Relaxed structures from a DFT study of C on O's site next to S on O's site in SiO2 (P3221)

They can include metastable forms, forms that only their symmetry keeps from distorting, and reference structures, such as a clean host or a free molecule. Many lattices were held, and may come from another functional. Learned potentials proposed many of the starting structures, and made any amorphous part.

A supercell with the defect (1 C, 94 O, 1 S and 48 Si atoms), relaxed in r2SCAN:
144
Lattice="-12.2981 4.2602 0 -2.4596 -12.7805 0 7.3788 4.2602 10.8321" pbc="T T T"
Si -10.951 -1.969 0.002
Si -5.963 -10.472 0.058
Si -8.61 2.228 0.105
O -2.149 -6.205 0.411
O -7.069 -6.084 0.574
O -11.957 -5.973 0.623
O -9.488 -1.741 0.641
O -4.66 -1.659 0.611
O -4.517 -10.28 0.727
O -7.112 2.466 0.654
O -12.011 2.341 0.782
O -2.231 -2.513 1.022
O -4.596 1.836 1.148
O -2.056 -11.058 1.188
O -9.533 -6.807 1.171
O -4.602 -6.783 1.179
O -7.063 -2.559 1.154
O -11.972 -2.393 1.177
O -9.545 1.735 1.327
Si -1.188 -6.417 1.689
Si -3.637 -2.216 1.734
Si -10.994 -6.537 1.803
Si -6.085 -6.543 1.771
Si -8.51 -2.275 1.813
Si -6.062 2.007 1.796
Si -3.496 -10.796 1.857
Si -11.011 1.933 1.988
O -4.208 -3.597 2.336
O -11.575 -7.907 2.425
O -9.073 -3.648 2.438
O -6.544 0.604 2.428
O -6.608 -7.901 2.463
O -1.598 -7.755 2.503
O -1.583 0.61 2.486
O -1.341 -5.073 2.564
O 0.854 -3.674 2.774
O -6.072 -5.373 2.886
O -3.501 -1.123 2.919
O -3.382 -9.661 3.001
O -10.883 -5.46 2.997
O -8.411 -1.157 2.974
O 1.311 -1.106 3.05
O -6.025 3.12 2.97
Si -5.142 -4.21 3.493
Si -7.553 -8.518 3.621
Si -2.494 -8.476 3.627
Si -9.961 -4.295 3.625
Si -0.429 -4.23 3.631
Si -7.5 0.019 3.594
Si -2.607 0.037 3.594
Si -10.012 4.291 3.641
O -1.318 -2.928 4.101
O -3.581 1.202 4.144
O -6.055 -3.064 4.154
O -8.443 1.173 4.209
O -8.494 -7.388 4.278
O -3.506 -7.38 4.259
O -10.929 -3.214 4.293
O 1.395 1.198 4.31
O -4.195 -4.845 4.645
O -1.568 -9.059 4.817
O -8.975 -4.877 4.768
O -6.567 -0.564 4.78
O -9.048 3.666 4.78
O -4.16 3.659 4.796
O -1.743 -0.493 4.853
C -0.142 -5.239 5.076
Si -3.586 -6.173 5.308
Si -8.483 -6.256 5.433
Si -6.135 -2.002 5.37
Si -1.232 -1.932 5.379
Si -3.639 2.249 5.377
Si -8.545 2.263 5.399
Si 1.083 -6.46 5.524
Si 1.345 2.316 5.478
O -6.982 -6.059 6.006
S -1.644 -5.352 6.023
O 0.26 -1.829 5.984
O -2.175 2.462 6.021
O -4.705 -1.862 6.091
O -9.736 -1.737 6.066
O -7.1 2.492 6.074
O 2.799 2.514 6.144
O -7.222 -2.523 6.431
O 2.722 -2.534 6.524
O -4.634 1.69 6.522
O -4.461 -6.601 6.599
O -2.193 -2.407 6.589
O 0.297 1.849 6.623
O -7.009 6.076 6.636
O 0.431 -7.252 6.835
Si -8.645 -2.264 7.139
Si -5.976 -6.487 7.198
Si -3.653 -2.262 7.244
Si 1.262 -2.288 7.167
Si -6.065 1.99 7.208
Si -1.199 1.985 7.216
Si 3.823 2.008 7.29
Si -0.912 -6.715 7.528
O -9.08 -3.663 7.819
O -1.691 0.585 7.848
O -3.984 4.884 7.825
O -1.909 -7.9 7.894
O -4.045 -3.67 7.937
O 0.756 -3.646 7.888
O -6.601 0.641 7.906
O 3.296 0.599 7.878
O 3.828 -5.434 8.317
O 1.337 -1.114 8.283
O -5.909 3.155 8.316
O -5.994 -5.371 8.364
O -3.638 -1.111 8.379
O -1.244 3.085 8.409
O 3.886 3.081 8.504
O -0.752 -5.688 8.749
Si -7.581 -0.026 9.004
Si -2.635 -0.021 9.018
Si 2.288 -0.015 8.985
Si -4.967 4.284 8.969
Si 2.381 -8.517 9.064
Si -5.053 -4.261 9.06
Si -0.008 -4.299 9.146
Si -0.336 4.224 9.089
O 3.679 -3.196 9.591
O -5.972 -3.074 9.64
O 1.379 1.152 9.634
O -5.897 5.443 9.596
O 1.488 -7.347 9.737
O -1.097 -3.254 9.71
O -3.52 1.137 9.704
O -1.247 5.358 9.774
O -1.694 -0.711 10.135
O 3.168 -0.683 10.163
O -6.669 -0.624 10.206
O 0.672 3.617 10.188
O -4.061 3.666 10.154
O 5.855 3.672 10.184
O -4.218 -4.914 10.28
O 1.032 -4.754 10.295
Si -1.169 -2.072 10.815
Si 3.704 -2.08 10.758
Si -6.044 -1.976 10.824
Si 6.273 2.24 10.815
Si 1.279 2.257 10.81
